Relaxed structures from a DFT study of interstitial H in amorphous InGaZnO4 of low density (5.53 g/cm³)

They can include metastable forms and reference structures, such as a clean host or a free molecule. Learned potentials proposed many of the starting structures, and made any amorphous part.

A periodic cell (Ga24HIn24O96Zn24, charge +1), relaxed in r2SCAN:
169
Lattice="13.2654 0 0 0 13.2654 0 0 0 13.2654" pbc="T T T"
In 7.648 1.781 0.074
O 2.988 5.677 0.058
O 11.403 3.056 0.19
Ga 2.854 1.731 0.284
Zn 13.133 2.219 0.734
Zn 10.44 9.495 0.695
O 6.747 8.673 0.805
O 5.544 4.209 0.867
O 8.761 10.731 1.029
O 6.314 0.461 1.097
O 3.675 8.684 1.085
O 1.984 0.425 1.317
O 8.015 5.73 1.276
Zn 10.012 5.978 1.251
O 4.217 11.978 1.275
In 10.075 12.419 1.271
In 5.184 10.031 1.389
Ga 2.367 11.861 1.416
Zn 3.768 4.697 1.59
O 3.179 2.877 1.676
Zn 10.253 3.07 1.831
Ga 7.591 7.43 1.823
O 9.443 7.831 1.8
O 12.171 12.543 1.752
O 8.162 2.779 1.871
Ga 7.088 4.283 1.851
O 11.285 9.809 2.404
O 10.249 1.279 2.537
Ga 5.41 13.022 2.534
O 10.757 4.766 2.565
O 0.167 2.167 2.661
Zn 3.448 7.814 2.75
Zn 8.077 10.732 2.847
O 1.456 11.098 2.802
O 4.02 5.985 2.979
Zn 12.713 10.952 2.997
O 6.158 11.183 3.002
In 2.309 1.629 3.078
In 12.076 0.72 3.346
Ga 10.215 8.632 3.287
O 9.154 12.299 3.281
O 6.601 7.395 3.4
O 3.908 0.317 3.631
O 3.898 9.837 3.601
In 8.454 1.026 3.694
O 6.662 4.539 3.68
O 6.455 0.54 4
Ga 5.517 6.011 4.013
O 11.287 7.369 4.104
O 2.11 7.984 4.116
O 8.755 9.398 4.084
Ga 1.979 9.861 4.097
Ga 11.022 5.527 4.17
Zn 0.01 3.18 4.49
O 12.142 12.301 4.514
Ga 5.264 10.579 4.565
O 1.879 2.735 4.707
O 0.118 9.801 4.662
O 8.972 2.709 4.901
Ga 8.007 4.272 4.939
Zn 7.418 8.313 4.909
Zn 10.125 11.822 4.912
O 9.333 5.601 4.98
O 11.923 1.911 5.135
O 12.481 4.85 5.113
Ga 4.995 0.471 5.163
H 2.554 11.899 5.236
O 4.818 6.298 5.69
In 2.818 6.957 5.734
In 12.213 8.386 5.656
O 5.984 9.408 5.748
O 2.179 11.11 5.66
O 9.396 0.192 5.844
O 4.867 11.962 5.782
O 10.854 10.397 5.939
Ga 10.327 1.846 5.95
In 12.917 11.3 6.139
O 4.576 1.87 6.233
In 2.965 3.248 6.372
O 2.047 5.116 6.386
O 7.146 4.401 6.529
O 0.47 7.193 6.49
Ga 0.219 5.388 6.577
O 7.671 7.309 6.579
Ga 9.289 6.472 6.656
O 10.673 7.64 7.008
O 2.92 8.596 7.206
In 3.718 10.77 7.189
Zn 5.863 5.642 7.274
O 1.502 2.288 7.519
O 12.789 9.625 7.475
Zn 8.549 0.376 7.602
O 7.154 1.774 7.703
O 9.788 5.067 7.714
In 6.574 8.772 7.675
In 10.275 9.552 7.74
O 10.005 2.087 7.764
Ga 5.472 2.474 7.801
O 4.478 4.096 7.809
Zn 1.036 8.477 7.818
In 8.392 3.495 7.991
O 8.269 9.887 8.031
O 13.178 12.143 8.039
O 12.941 4.743 8.221
O 2.875 12.305 8.259
In 1.202 0.425 8.399
O 5.617 7.088 8.647
O 4.921 9.832 8.642
Ga 0.663 3.315 8.851
In 3.702 7.961 9.102
O 4.825 1.547 9.229
Ga 12.905 10.586 9.218
O 7.98 12.811 9.236
In 11.058 5.434 9.274
Zn 11.07 2.091 9.438
O 7.203 4.205 9.439
Zn 3.593 4.758 9.417
O 13.039 1.804 9.499
O 11.059 10.381 9.45
O 0.918 9.051 9.639
Zn 8.025 10.852 9.605
Zn 6.33 0.499 9.712
O 2.499 6.407 9.772
O 2.107 3.51 9.971
Ga 3.28 12.412 10.056
O 11.708 7.195 10.23
O 2.155 0.572 10.338
O 11.075 3.765 10.469
O 9.237 6.117 10.52
O 5.072 12.346 10.521
O 10.217 0.879 10.636
Zn 3.668 2.134 10.607
Zn 6.283 7.411 10.592
O 7.016 9.248 10.644
In 0.518 7.173 10.669
In 5.113 10.216 10.837
O 3.039 10.733 10.812
Ga 7.942 4.888 10.931
O 0.07 11.199 10.95
O 4.432 8.196 11.107
Ga 8.76 13.191 11.139
Zn 0.65 1.435 11.243
O 4.227 4.033 11.275
Zn 10.578 10.516 11.255
O 8.746 11.341 11.331
O 7.071 0.639 11.612
O 0.255 5.318 11.562
Ga 10.34 7.173 11.568
Ga 1.475 10.139 11.56
O 6.548 5.939 11.683
In 2.086 4.48 11.906
O 7.433 3.56 12.226
Zn 11.802 4.523 12.172
O 1.399 8.385 12.17
O 9.784 8.816 12.181
O 4.059 1.201 12.333
Zn 10.868 1.571 12.303
Ga 5.707 4.408 12.316
O 12.704 0.816 12.578
In 7.818 9.836 12.614
In 5.405 12.896 12.645
O 1.428 2.627 12.705
In 3.238 7.59 12.705
O 5.872 10.835 12.746
O 10.949 6.108 12.901
O 11.133 11.135 12.961
In 12.931 12.092 13.001
O 9.332 0.51 13.096
O 1.506 11.179 13.197

A periodic cell (Ga24HIn24O96Zn24, charge +1), relaxed in HSE06:
169
Lattice="13.2654 0 0 0 13.2654 0 0 0 13.2654" pbc="T T T"
O 2.991 5.682 0.034
In 7.638 1.775 0.086
O 11.412 3.052 0.204
Ga 2.852 1.725 0.288
Zn 13.136 2.209 0.736
Zn 10.442 9.496 0.685
O 6.762 8.706 0.823
O 5.54 4.235 0.863
O 8.768 10.739 1.019
O 6.287 0.471 1.094
O 3.696 8.668 1.076
O 1.999 0.424 1.333
O 8.009 5.756 1.26
Zn 10.013 5.99 1.256
O 4.207 11.965 1.283
In 10.066 12.418 1.271
In 5.176 10.033 1.386
Ga 2.357 11.859 1.416
Zn 3.763 4.708 1.583
O 3.168 2.881 1.669
O 12.144 12.552 1.747
O 8.163 2.811 1.834
Zn 10.241 3.074 1.84
Ga 7.091 4.305 1.829
Ga 7.598 7.447 1.825
O 9.448 7.838 1.809
O 11.309 9.793 2.388
Ga 5.412 13.021 2.537
O 10.229 1.291 2.579
O 10.754 4.779 2.57
O 0.169 2.136 2.667
Zn 3.436 7.816 2.75
Zn 8.076 10.733 2.838
O 1.455 11.08 2.797
O 4.029 5.994 2.975
Zn 12.713 10.956 3
O 6.151 11.183 2.997
In 2.321 1.637 3.075
In 12.058 0.718 3.35
Ga 10.237 8.636 3.282
O 9.155 12.298 3.276
O 6.616 7.402 3.401
O 3.922 0.335 3.626
O 3.898 9.829 3.598
O 6.682 4.565 3.666
In 8.466 1.002 3.756
O 6.463 0.534 4.004
Ga 5.524 6.024 4.004
O 11.305 7.385 4.115
O 2.112 7.988 4.132
O 8.781 9.409 4.072
Ga 1.976 9.86 4.105
Ga 11.047 5.542 4.165
Zn 0.012 3.167 4.479
O 12.146 12.304 4.513
Ga 5.256 10.58 4.558
O 1.885 2.724 4.703
O 0.114 9.81 4.683
O 8.968 2.723 4.908
Ga 8.025 4.298 4.921
Zn 7.435 8.337 4.9
Zn 10.124 11.833 4.913
O 9.37 5.602 4.991
O 11.92 1.908 5.137
O 12.502 4.852 5.1
Ga 4.999 0.473 5.16
H 2.591 11.872 5.239
O 4.809 6.311 5.673
In 2.813 6.955 5.739
In 12.234 8.38 5.674
O 5.998 9.43 5.744
O 2.213 11.088 5.659
O 9.385 0.217 5.829
O 4.859 11.962 5.774
Ga 10.328 1.866 5.951
O 10.847 10.436 5.976
In 12.887 11.298 6.146
O 4.559 1.859 6.235
In 2.956 3.233 6.368
O 2.056 5.107 6.366
O 7.184 4.475 6.514
O 0.475 7.18 6.501
Ga 0.231 5.377 6.572
O 7.708 7.354 6.572
Ga 9.301 6.482 6.655
O 10.672 7.67 6.991
O 2.93 8.58 7.218
In 3.729 10.771 7.194
Zn 5.833 5.64 7.254
O 1.518 2.265 7.524
O 12.803 9.623 7.467
Zn 8.522 0.416 7.598
O 7.152 1.82 7.609
O 9.79 5.095 7.737
In 6.577 8.778 7.657
In 10.255 9.556 7.736
O 9.999 2.107 7.759
Ga 5.464 2.461 7.798
O 4.473 4.084 7.803
Zn 1.048 8.478 7.825
In 8.39 3.52 7.956
O 13.193 12.131 8.032
O 8.26 9.881 8.054
O 12.944 4.714 8.2
O 2.877 12.289 8.265
In 1.207 0.409 8.394
O 5.635 7.101 8.634
O 4.923 9.829 8.639
Ga 0.657 3.291 8.842
In 3.726 7.948 9.093
O 4.843 1.546 9.235
Ga 12.897 10.572 9.214
O 7.963 12.835 9.234
In 11.065 5.408 9.29
Zn 11.07 2.079 9.44
O 7.232 4.137 9.449
Zn 3.566 4.748 9.414
O 11.056 10.364 9.439
O 13.043 1.776 9.479
Zn 8 10.875 9.604
O 2.497 6.42 9.739
O 0.884 9.039 9.65
Zn 6.312 0.48 9.753
O 2.086 3.507 9.975
Ga 3.269 12.394 10.06
O 11.71 7.159 10.24
O 2.154 0.559 10.324
O 11.149 3.754 10.473
O 5.054 12.329 10.537
Zn 3.667 2.121 10.608
O 9.249 6.066 10.553
Zn 6.281 7.421 10.598
O 10.195 0.898 10.651
In 0.517 7.174 10.681
O 6.997 9.264 10.67
In 5.095 10.207 10.85
O 3.027 10.724 10.821
Ga 7.929 4.858 10.933
O 0.058 11.192 10.946
O 4.418 8.191 11.103
Zn 0.648 1.424 11.233
Zn 10.565 10.5 11.247
Ga 8.756 13.196 11.151
O 4.208 4.017 11.279
O 8.743 11.347 11.324
O 7.067 0.617 11.638
O 0.282 5.342 11.596
O 6.529 5.915 11.646
Ga 10.337 7.158 11.571
Ga 1.458 10.14 11.563
In 2.084 4.465 11.913
O 7.404 3.542 12.23
Zn 11.82 4.534 12.193
O 1.402 8.388 12.169
O 9.772 8.805 12.171
O 4.042 1.176 12.336
Zn 10.87 1.566 12.32
Ga 5.691 4.401 12.311
O 12.709 0.803 12.573
In 7.813 9.854 12.615
O 1.431 2.616 12.701
In 3.227 7.594 12.704
O 5.858 10.837 12.749
In 5.393 12.888 12.658
O 10.962 6.12 12.912
O 11.126 11.135 12.952
In 12.911 12.086 12.998
O 9.326 0.515 13.115
O 1.482 11.189 13.2

A periodic cell (Ga24HIn24O96Zn24, charge +1), relaxed in r2SCAN:
169
Lattice="13.2654 0 0 0 13.2654 0 0 0 13.2654" pbc="T T T"
In 7.672 1.736 0.104
O 2.946 5.633 0.066
O 11.404 3.031 0.222
Ga 2.845 1.709 0.287
Zn 13.176 2.261 0.692
Zn 10.398 9.422 0.651
O 6.705 8.631 0.818
O 5.578 4.168 0.895
O 8.716 10.662 1.025
O 6.326 0.429 1.099
O 3.628 8.644 1.061
Zn 10.023 5.979 1.245
In 10.082 12.264 1.238
O 1.947 0.413 1.337
O 8.04 5.696 1.298
O 4.189 11.965 1.252
In 5.125 9.998 1.416
Ga 2.329 11.829 1.35
Zn 3.774 4.672 1.561
O 3.204 2.843 1.677
O 12.158 12.506 1.698
Ga 7.582 7.4 1.82
O 9.437 7.829 1.787
O 8.209 2.726 1.915
Zn 10.295 3.097 1.885
Ga 7.126 4.238 1.87
O 11.187 9.886 2.366
Ga 5.441 13.005 2.543
O 10.799 4.815 2.581
O 0.177 2.22 2.652
Zn 3.376 7.787 2.721
O 1.44 11.031 2.731
O 10.379 1.45 2.844
O 4.02 5.97 2.948
Zn 8.069 10.768 2.878
Zn 12.732 10.874 2.953
O 6.155 11.192 3.001
In 2.382 1.597 3.096
In 12.202 0.667 3.253
Ga 10.174 8.668 3.278
O 9.219 12.326 3.252
O 6.636 7.343 3.412
O 3.908 9.856 3.526
O 3.965 0.319 3.61
In 8.48 1.052 3.705
O 6.685 4.498 3.692
O 6.493 0.536 4.023
Ga 5.519 5.971 3.975
O 11.259 7.443 4.12
O 2.12 8.005 4.137
O 8.721 9.409 4.105
Ga 2.01 9.907 4.145
Ga 11.002 5.611 4.179
Zn 0.107 3.403 4.251
O 12.249 12.382 4.549
O 1.896 2.804 4.648
O 0.046 9.783 4.577
Ga 5.223 10.589 4.563
Zn 7.378 8.311 4.926
Zn 10.263 11.887 4.888
O 9.009 2.76 4.956
Ga 8.022 4.319 4.97
O 9.322 5.672 5
O 12.481 4.88 5.074
Ga 5.001 0.436 5.173
O 12.036 1.988 5.363
O 4.826 6.207 5.653
In 2.878 6.967 5.718
In 12.11 8.508 5.705
O 5.882 9.338 5.701
O 2.093 10.933 5.74
O 9.431 0.2 5.849
O 4.915 11.951 5.811
O 10.914 10.43 5.938
Ga 10.272 1.867 6.002
H 12.663 1.752 6.067
In 13.246 11.332 6.068
O 4.509 1.843 6.214
In 2.94 3.294 6.363
O 2.002 5.17 6.376
O 7.183 4.481 6.563
Ga 0.179 5.458 6.574
O 0.279 7.264 6.556
O 7.615 7.354 6.637
Ga 9.236 6.521 6.7
O 10.555 7.771 7.048
In 3.603 10.775 7.138
O 2.947 8.432 7.226
Zn 5.842 5.676 7.269
O 1.375 2.339 7.417
Zn 8.51 0.375 7.597
O 7.169 1.805 7.556
In 10.016 9.689 7.632
O 12.93 9.835 7.608
Ga 5.468 2.421 7.745
O 9.8 5.096 7.703
In 6.386 8.784 7.671
O 10.007 2.095 7.81
O 4.497 4.059 7.78
Zn 1.043 8.549 7.794
O 12.99 12.468 7.885
In 8.394 3.515 8.003
O 8.039 10.016 7.957
O 12.941 4.781 8.231
O 2.775 12.296 8.282
In 1.234 0.505 8.404
O 4.802 9.868 8.634
O 5.497 7.068 8.671
Ga 0.682 3.368 8.859
Ga 12.609 11.004 9.038
O 4.845 1.519 9.199
In 3.503 7.885 9.225
O 7.961 12.843 9.25
In 11.06 5.435 9.281
O 10.812 10.625 9.316
O 13.039 1.875 9.525
Zn 11.06 2.08 9.498
O 7.233 4.11 9.512
Zn 3.786 4.651 9.477
Zn 7.922 10.853 9.62
O 1.47 8.607 9.654
Zn 6.293 0.459 9.76
O 2.185 3.405 9.914
Ga 3.233 12.371 10.066
O 2.685 6.14 10.171
O 11.734 7.198 10.241
O 2.133 0.553 10.357
O 10.948 3.765 10.482
O 9.24 6.122 10.507
O 5.034 12.328 10.535
Zn 3.698 2.048 10.621
Zn 6.205 7.358 10.583
O 6.977 9.214 10.624
O 10.249 0.814 10.684
In 0.53 7.047 10.721
In 5.065 10.184 10.813
O 3.001 10.719 10.841
O 0.008 11.037 10.756
Ga 7.992 4.857 10.962
Ga 8.747 13.167 11.117
Zn 0.668 1.502 11.244
O 4.415 8.188 11.151
Zn 10.496 10.475 11.187
O 4.309 3.896 11.319
O 8.676 11.321 11.341
Ga 1.427 10.025 11.447
O 0.218 5.15 11.473
O 7.078 0.608 11.644
Ga 10.35 7.159 11.555
O 6.567 5.896 11.68
In 2.157 4.494 11.799
O 9.754 8.798 12.133
Zn 11.762 4.478 12.165
O 1.277 8.349 12.244
O 4.033 1.124 12.348
O 7.514 3.544 12.296
Ga 5.767 4.354 12.344
Zn 10.871 1.515 12.365
O 12.729 0.805 12.563
In 7.747 9.787 12.608
O 1.455 2.648 12.7
In 3.171 7.546 12.688
O 5.826 10.78 12.745
In 5.385 12.839 12.674
O 10.961 6.099 12.894
O 11.132 11.073 12.886
In 12.907 12.068 12.927
O 1.466 11.18 13.087
O 9.368 0.479 13.188

A periodic cell (Ga24HIn24O96Zn24, charge +1), relaxed in HSE06:
169
Lattice="13.2654 0 0 0 13.2654 0 0 0 13.2654" pbc="T T T"
O 2.96 5.644 0.045
In 7.675 1.723 0.115
O 11.416 3.028 0.24
Ga 2.842 1.704 0.283
Zn 10.396 9.411 0.638
Zn 13.185 2.257 0.693
O 6.711 8.654 0.82
O 5.579 4.184 0.901
O 8.718 10.66 1.012
O 6.304 0.436 1.086
O 3.647 8.632 1.053
In 10.078 12.242 1.221
O 1.961 0.414 1.348
O 8.031 5.71 1.29
Zn 10.019 5.992 1.252
O 4.182 11.953 1.253
In 5.12 10.001 1.406
Ga 2.326 11.831 1.356
Zn 3.772 4.68 1.553
O 3.194 2.847 1.663
O 12.134 12.513 1.693
Ga 7.579 7.412 1.814
O 9.431 7.838 1.79
O 8.211 2.731 1.908
Zn 10.301 3.1 1.903
Ga 7.135 4.243 1.862
O 11.199 9.873 2.35
Ga 5.445 13.005 2.536
O 10.786 4.833 2.59
O 0.18 2.187 2.661
Zn 3.368 7.781 2.714
O 1.442 11.018 2.729
O 4.026 5.971 2.946
Zn 8.073 10.787 2.873
O 10.394 1.509 2.954
Zn 12.736 10.861 2.958
O 6.151 11.196 2.99
In 2.396 1.609 3.087
In 12.192 0.653 3.249
O 9.235 12.344 3.234
Ga 10.179 8.675 3.271
O 6.643 7.347 3.407
O 3.908 9.857 3.521
O 3.981 0.343 3.595
In 8.49 1.052 3.736
O 6.704 4.516 3.687
O 6.505 0.533 4.015
Ga 5.526 5.978 3.963
O 11.252 7.457 4.132
O 2.132 8.004 4.146
O 8.73 9.423 4.089
Ga 2.015 9.902 4.148
Ga 11.014 5.624 4.182
Zn 0.108 3.381 4.255
O 12.268 12.38 4.548
O 1.908 2.795 4.642
O 0.049 9.779 4.59
Ga 5.218 10.597 4.55
Zn 7.384 8.329 4.916
Zn 10.277 11.9 4.893
O 8.978 2.761 4.993
Ga 8.028 4.336 4.973
O 9.347 5.664 5.023
O 12.49 4.878 5.062
Ga 5.008 0.447 5.158
O 12.046 1.994 5.402
O 4.822 6.214 5.633
In 2.881 6.958 5.715
In 12.104 8.515 5.715
O 5.894 9.364 5.692
O 2.103 10.913 5.75
O 9.435 0.211 5.843
O 4.904 11.962 5.79
O 10.912 10.433 5.948
Ga 10.275 1.877 5.999
H 12.661 1.775 6.113
In 13.26 11.325 6.065
O 4.504 1.843 6.206
In 2.935 3.288 6.355
O 2.001 5.165 6.353
O 7.2 4.524 6.567
Ga 0.18 5.453 6.565
O 0.249 7.253 6.556
O 7.627 7.382 6.628
Ga 9.235 6.532 6.708
O 10.542 7.794 7.043
In 3.616 10.802 7.136
O 2.95 8.389 7.235
Zn 5.819 5.685 7.251
O 1.397 2.325 7.421
O 7.158 1.827 7.521
Zn 8.494 0.405 7.59
In 10.002 9.698 7.624
O 12.952 9.836 7.596
Ga 5.456 2.411 7.739
O 9.786 5.121 7.737
In 6.376 8.792 7.651
O 9.996 2.107 7.806
O 4.489 4.049 7.772
Zn 1.044 8.527 7.787
O 13.019 12.451 7.877
In 8.389 3.526 7.982
O 8.034 10.001 7.971
O 12.942 4.76 8.213
O 2.79 12.309 8.277
In 1.24 0.497 8.399
O 4.801 9.882 8.614
O 5.5 7.087 8.659
Ga 0.678 3.351 8.845
Ga 12.616 10.99 9.026
O 4.846 1.521 9.2
In 3.491 7.859 9.222
O 7.949 12.851 9.243
In 11.065 5.414 9.293
O 10.823 10.609 9.301
O 13.042 1.854 9.502
Zn 11.058 2.075 9.499
O 7.271 4.024 9.539
Zn 3.776 4.624 9.481
O 1.464 8.566 9.648
Zn 7.897 10.857 9.619
Zn 6.283 0.461 9.78
O 2.161 3.401 9.924
Ga 3.233 12.369 10.061
O 2.701 6.123 10.166
O 2.128 0.543 10.343
O 11.73 7.168 10.251
O 11.028 3.76 10.49
O 9.246 6.073 10.541
O 5.027 12.317 10.538
Zn 3.689 2.036 10.625
Zn 6.19 7.362 10.581
O 6.955 9.228 10.642
O 10.226 0.835 10.701
In 0.52 7.059 10.743
O 0.005 11.022 10.746
In 5.045 10.178 10.808
O 2.99 10.722 10.835
Ga 7.978 4.829 10.972
O 4.395 8.191 11.139
Ga 8.737 13.166 11.087
Zn 0.667 1.501 11.232
Zn 10.491 10.462 11.176
O 4.296 3.872 11.333
O 8.68 11.325 11.331
O 0.244 5.193 11.533
Ga 1.422 10.042 11.462
O 6.542 5.869 11.646
Ga 10.342 7.145 11.557
O 7.084 0.592 11.658
In 2.16 4.497 11.799
O 9.744 8.79 12.119
Zn 11.779 4.494 12.193
O 1.286 8.364 12.243
O 4.015 1.093 12.347
O 7.494 3.531 12.319
Ga 5.754 4.344 12.35
Zn 10.872 1.507 12.386
O 12.734 0.795 12.555
In 7.738 9.803 12.603
O 1.459 2.645 12.693
In 3.165 7.554 12.685
O 5.812 10.783 12.737
In 5.381 12.833 12.673
O 10.967 6.115 12.907
O 11.137 11.068 12.876
In 12.894 12.07 12.934
O 1.447 11.195 13.094
O 9.377 0.492 13.232

A periodic cell (Ga24HIn24O96Zn24, charge +1), relaxed in r2SCAN:
169
Lattice="13.2654 0 0 0 13.2654 0 0 0 13.2654" pbc="T T T"
O 2.95 5.612 0.048
In 7.659 1.766 0.088
O 11.412 3.01 0.208
Ga 2.842 1.688 0.283
Zn 13.174 2.212 0.707
Zn 10.435 9.528 0.684
O 5.557 4.153 0.849
O 6.735 8.67 0.839
O 8.751 10.739 1.04
O 6.306 0.456 1.087
O 3.64 8.649 1.068
O 1.939 0.4 1.321
O 8.004 5.732 1.276
Zn 9.995 5.979 1.266
O 4.201 11.964 1.268
In 10.067 12.413 1.317
In 5.14 10.002 1.415
Ga 2.349 11.834 1.415
Zn 3.767 4.66 1.555
O 3.209 2.827 1.66
Ga 7.101 4.264 1.829
Ga 7.576 7.423 1.844
O 9.427 7.839 1.789
O 12.164 12.551 1.766
O 8.189 2.777 1.861
Zn 10.254 3.056 1.861
O 11.228 9.857 2.413
Ga 5.417 13.023 2.53
O 10.246 1.262 2.581
O 10.739 4.772 2.586
O 0.174 2.176 2.654
Zn 3.376 7.812 2.74
O 1.446 11.057 2.79
O 4.012 5.981 2.922
Zn 8.081 10.733 2.875
Zn 12.72 10.927 3.015
O 6.168 11.192 2.993
In 2.31 1.623 3.081
Ga 10.173 8.646 3.28
O 9.197 12.265 3.342
In 12.097 0.729 3.367
O 6.6 7.368 3.426
O 3.914 9.846 3.549
O 3.92 0.338 3.589
O 6.665 4.513 3.652
In 8.469 0.985 3.774
O 6.453 0.549 4.01
Ga 5.501 5.971 3.964
O 11.244 7.408 4.127
O 8.716 9.378 4.119
Ga 11.002 5.566 4.182
O 2.113 8.02 4.155
Ga 2.009 9.928 4.19
Zn 0.01 3.245 4.461
Ga 5.257 10.585 4.546
O 1.905 2.866 4.638
O 0.066 9.792 4.634
O 12.223 12.332 4.566
O 8.98 2.733 4.915
Ga 8.012 4.299 4.915
Zn 7.349 8.32 4.947
O 9.314 5.652 4.997
Zn 10.252 11.845 4.954
Ga 4.957 0.422 5.148
O 11.938 1.966 5.134
O 12.466 4.898 5.121
O 4.787 6.142 5.646
In 2.872 6.976 5.724
In 12.1 8.5 5.677
O 5.843 9.351 5.769
O 2.113 10.959 5.792
O 4.932 11.941 5.783
O 9.433 0.215 5.851
Ga 10.347 1.886 5.957
O 10.942 10.405 6.008
In 13.241 11.366 6.108
O 4.425 1.785 6.238
In 2.983 3.387 6.293
O 1.984 5.216 6.445
O 7.13 4.448 6.494
Ga 0.152 5.494 6.598
O 0.253 7.304 6.612
O 7.603 7.322 6.626
Ga 9.247 6.53 6.678
O 10.583 7.751 7.084
In 3.723 10.617 7.077
O 2.964 8.442 7.227
Zn 5.85 5.667 7.265
O 1.495 2.337 7.427
Zn 8.52 0.396 7.585
O 7.125 1.79 7.583
Ga 5.419 2.378 7.737
O 9.77 5.111 7.711
In 6.462 8.751 7.728
O 12.987 9.957 7.697
O 9.956 2.123 7.761
O 4.481 4.031 7.783
Zn 1.048 8.604 7.809
In 10.149 9.677 7.758
In 8.338 3.531 7.936
O 8.142 9.943 8.014
O 13.202 12.624 7.986
In 1.745 0.428 8.071
O 12.916 4.74 8.231
O 3.061 12.172 8.279
O 5.509 7.033 8.674
O 4.86 9.796 8.675
Ga 0.677 3.327 8.789
H 12.787 1.067 8.922
Ga 12.724 11.134 9.116
O 4.786 1.458 9.177
In 3.519 7.848 9.234
O 7.967 12.845 9.235
In 11.024 5.517 9.274
O 10.908 10.755 9.364
O 12.85 1.874 9.481
Zn 10.78 2.256 9.525
O 7.236 4.175 9.47
Zn 3.743 4.614 9.467
Zn 7.942 10.869 9.621
Zn 6.29 0.441 9.728
O 1.506 8.58 9.654
O 2.075 3.333 9.961
O 2.672 6.093 10.147
Ga 3.282 12.329 10.112
O 2.127 0.509 10.185
O 11.729 7.243 10.257
O 10.908 3.871 10.509
O 9.214 6.204 10.516
O 5.081 12.293 10.547
Zn 3.701 2.033 10.624
Zn 6.228 7.362 10.586
O 10.227 0.844 10.652
In 0.531 7.067 10.73
O 7.01 9.2 10.655
In 5.096 10.148 10.841
O 0.065 11.075 10.841
Ga 7.992 4.892 10.939
O 3.03 10.709 10.918
Ga 8.735 13.19 11.145
Zn 0.757 1.401 11.203
O 4.421 8.157 11.162
Zn 10.539 10.559 11.224
O 4.282 3.858 11.293
O 8.684 11.342 11.339
O 0.199 5.192 11.52
O 7.05 0.639 11.621
Ga 10.345 7.202 11.587
Ga 1.452 10.052 11.558
O 6.546 5.891 11.671
In 2.116 4.477 11.808
O 7.504 3.549 12.235
Zn 11.758 4.503 12.213
O 9.805 8.861 12.163
O 3.952 1.028 12.3
Zn 10.89 1.5 12.344
Ga 5.754 4.343 12.301
O 1.295 8.345 12.264
O 12.752 0.796 12.498
In 7.792 9.817 12.632
O 1.451 2.608 12.675
In 3.184 7.532 12.71
In 5.406 12.835 12.667
O 5.851 10.783 12.76
O 10.932 6.114 12.913
O 11.129 11.166 12.931
In 12.928 12.095 13.043
O 9.335 0.485 13.11
O 1.47 11.163 13.171
